Relaxed structures from a DFT study of the reaction NH3(g) → NH2* + H* (dissociative adsorption; NH2 goes to the Ga atom and H to the N atom) at two bonded surface atoms (bare Ga and bare N) on clean GaN(10-10), with one Al atom in the nearest like top site that isn't bonded to the site

They can include metastable forms and reference structures, such as a clean host or a free molecule. Learned potentials proposed many of the starting structures, and made any amorphous part.

A slab (AlGa47H19N49), relaxed in r2SCAN+rVV10 with the first 48 atoms held:
116
Lattice="12.7076 0 0 0 10.3482 0 0 0 22.5" pbc="T T F"
H 0 4.658 6
H 3.177 4.658 6
H 6.354 4.658 6
H 9.531 4.658 6
H 0 9.832 6
H 3.177 9.832 6
H 6.354 9.832 6
H 9.531 9.832 6
H 0 2.281 6.529
H 3.177 2.281 6.529
H 6.354 2.281 6.529
H 9.531 2.281 6.529
H 0 7.455 6.529
H 3.177 7.455 6.529
H 6.354 7.455 6.529
H 9.531 7.455 6.529
Ga 0 0 7.483
Ga 3.177 0 7.483
Ga 6.354 0 7.483
Ga 9.531 0 7.483
N 0 1.949 7.483
N 3.177 1.949 7.483
N 6.354 1.949 7.483
N 9.531 1.949 7.483
Ga 0 5.174 7.483
Ga 3.177 5.174 7.483
Ga 6.354 5.174 7.483
Ga 9.531 5.174 7.483
N 0 7.123 7.483
N 3.177 7.123 7.483
N 6.354 7.123 7.483
N 9.531 7.123 7.483
Ga 1.589 2.587 8.4
Ga 4.765 2.587 8.4
Ga 7.942 2.587 8.4
Ga 11.119 2.587 8.4
N 1.589 4.536 8.4
N 4.765 4.536 8.4
N 7.942 4.536 8.4
N 11.119 4.536 8.4
Ga 1.589 7.761 8.4
Ga 4.765 7.761 8.4
Ga 7.942 7.761 8.4
Ga 11.119 7.761 8.4
N 1.589 9.71 8.4
N 4.765 9.71 8.4
N 7.942 9.71 8.4
N 11.119 9.71 8.4
N 1.589 1.922 10.217
N 4.756 1.927 10.224
N 7.942 1.923 10.219
N 11.129 1.927 10.224
Ga 1.588 5.129 10.245
Ga 4.763 5.13 10.246
Ga 7.942 5.132 10.246
Ga 11.122 5.13 10.246
N 1.589 7.097 10.219
N 4.766 7.097 10.22
N 7.942 7.098 10.222
N 11.119 7.097 10.22
Ga 1.589 10.312 10.239
Ga 4.765 10.313 10.244
Ga 7.942 10.307 10.247
Ga 11.12 10.313 10.244
Ga 0.019 2.59 11.132
Ga 3.158 2.59 11.132
Ga 6.35 2.586 11.101
Ga 9.535 2.586 11.101
Ga 0.001 7.751 11.105
Ga 3.176 7.751 11.105
Ga 6.353 7.76 11.105
Ga 9.532 7.76 11.105
N 0 4.526 11.159
N 3.177 4.526 11.159
N 6.354 4.522 11.163
N 9.53 4.522 11.163
N 0.004 9.69 11.161
N 3.173 9.69 11.161
N 6.352 9.696 11.166
N 9.533 9.696 11.166
N 0.04 1.922 13.005
N 3.137 1.922 13.005
N 6.353 1.904 12.992
N 9.531 1.904 12.992
N 0.006 7.072 13
N 3.171 7.073 13
N 6.351 7.08 12.998
N 9.534 7.08 12.998
Ga 0.035 5.105 13.092
Ga 3.142 5.105 13.092
Ga 6.348 5.13 13.087
Ga 9.537 5.13 13.087
Ga 3.184 10.322 13.054
Ga 6.353 10.307 13.088
Ga 9.532 10.307 13.088
Ga 12.701 10.321 13.054
Ga 4.75 2.721 13.604
Ga 7.942 2.729 13.625
Ga 11.135 2.721 13.604
Ga 1.588 7.899 13.63
Ga 4.759 7.899 13.628
Ga 7.942 7.899 13.631
Ga 11.126 7.9 13.627
Al 1.588 2.641 13.824
N 1.589 4.432 13.872
N 4.758 4.51 13.886
N 7.942 4.519 13.892
N 11.127 4.511 13.886
N 1.588 9.699 13.914
N 4.756 9.694 13.897
N 7.942 9.689 13.897
N 11.128 9.694 13.897
H 1.589 0.656 15.254
N 1.589 1.667 15.551
H 0.773 1.834 16.133
H 2.405 1.834 16.132

A slab (AlGa47H19N49), relaxed in r2SCAN+rVV10 with the first 48 atoms held:
116
Lattice="12.7076 0 0 0 10.3482 0 0 0 22.5" pbc="T T F"
H 0 4.658 6
H 3.177 4.658 6
H 6.354 4.658 6
H 9.531 4.658 6
H 0 9.832 6
H 3.177 9.832 6
H 6.354 9.832 6
H 9.531 9.832 6
H 0 2.281 6.529
H 3.177 2.281 6.529
H 6.354 2.281 6.529
H 9.531 2.281 6.529
H 0 7.455 6.529
H 3.177 7.455 6.529
H 6.354 7.455 6.529
H 9.531 7.455 6.529
Ga 0 0 7.483
Ga 3.177 0 7.483
Ga 6.354 0 7.483
Ga 9.531 0 7.483
N 0 1.949 7.483
N 3.177 1.949 7.483
N 6.354 1.949 7.483
N 9.531 1.949 7.483
Ga 0 5.174 7.483
Ga 3.177 5.174 7.483
Ga 6.354 5.174 7.483
Ga 9.531 5.174 7.483
N 0 7.123 7.483
N 3.177 7.123 7.483
N 6.354 7.123 7.483
N 9.531 7.123 7.483
Ga 1.589 2.587 8.4
Ga 4.765 2.587 8.4
Ga 7.942 2.587 8.4
Ga 11.119 2.587 8.4
N 1.589 4.536 8.4
N 4.765 4.536 8.4
N 7.942 4.536 8.4
N 11.119 4.536 8.4
Ga 1.589 7.761 8.4
Ga 4.765 7.761 8.4
Ga 7.942 7.761 8.4
Ga 11.119 7.761 8.4
N 1.589 9.71 8.4
N 4.765 9.71 8.4
N 7.942 9.71 8.4
N 11.119 9.71 8.4
N 1.589 1.921 10.218
N 4.771 1.926 10.224
N 7.942 1.923 10.219
N 11.114 1.926 10.224
Ga 1.588 5.132 10.245
Ga 4.769 5.129 10.247
Ga 7.942 5.128 10.246
Ga 11.115 5.13 10.247
N 1.589 7.099 10.221
N 4.764 7.097 10.221
N 7.942 7.096 10.219
N 11.12 7.097 10.221
Ga 1.589 10.306 10.246
Ga 4.766 10.312 10.244
Ga 7.942 10.313 10.24
Ga 11.119 10.313 10.244
Ga 3.179 2.588 11.1
Ga 6.369 2.588 11.131
Ga 9.516 2.588 11.131
Ga 12.706 2.588 11.1
Ga 0 7.758 11.107
Ga 3.177 7.758 11.107
Ga 6.354 7.753 11.104
Ga 9.53 7.753 11.104
N -0.001 4.524 11.159
N 3.178 4.524 11.159
N 6.356 4.525 11.164
N 9.529 4.525 11.164
N 3.179 9.696 11.167
N 6.357 9.69 11.16
N 9.527 9.69 11.16
N 12.706 9.696 11.167
N 0.033 1.915 13.003
N 3.144 1.915 13.003
N 6.359 1.911 12.995
N 9.526 1.911 12.995
N 0.003 7.074 13.002
N 3.174 7.074 13.002
N 6.355 7.079 12.997
N 9.53 7.079 12.997
Ga 0.011 5.119 13.09
Ga 3.166 5.119 13.09
Ga 6.376 5.116 13.091
Ga 9.509 5.116 13.091
Ga 3.179 10.313 13.085
Ga 6.346 10.317 13.056
Ga 9.539 10.317 13.056
Ga 12.706 10.313 13.085
Al 1.589 2.698 13.599
Ga 4.76 2.722 13.604
Ga 11.124 2.722 13.603
Ga 1.589 7.905 13.632
Ga 4.765 7.899 13.628
Ga 7.942 7.895 13.631
Ga 11.12 7.899 13.627
Ga 7.942 2.673 13.849
N 1.589 4.442 13.856
N 4.767 4.512 13.885
N 7.942 4.516 13.919
N 11.118 4.512 13.885
N 1.588 9.696 13.899
N 4.77 9.693 13.897
N 7.942 9.696 13.912
N 11.114 9.694 13.897
H 7.942 0.631 15.281
N 7.944 1.629 15.607
H 7.126 1.797 16.185
H 8.764 1.795 16.18
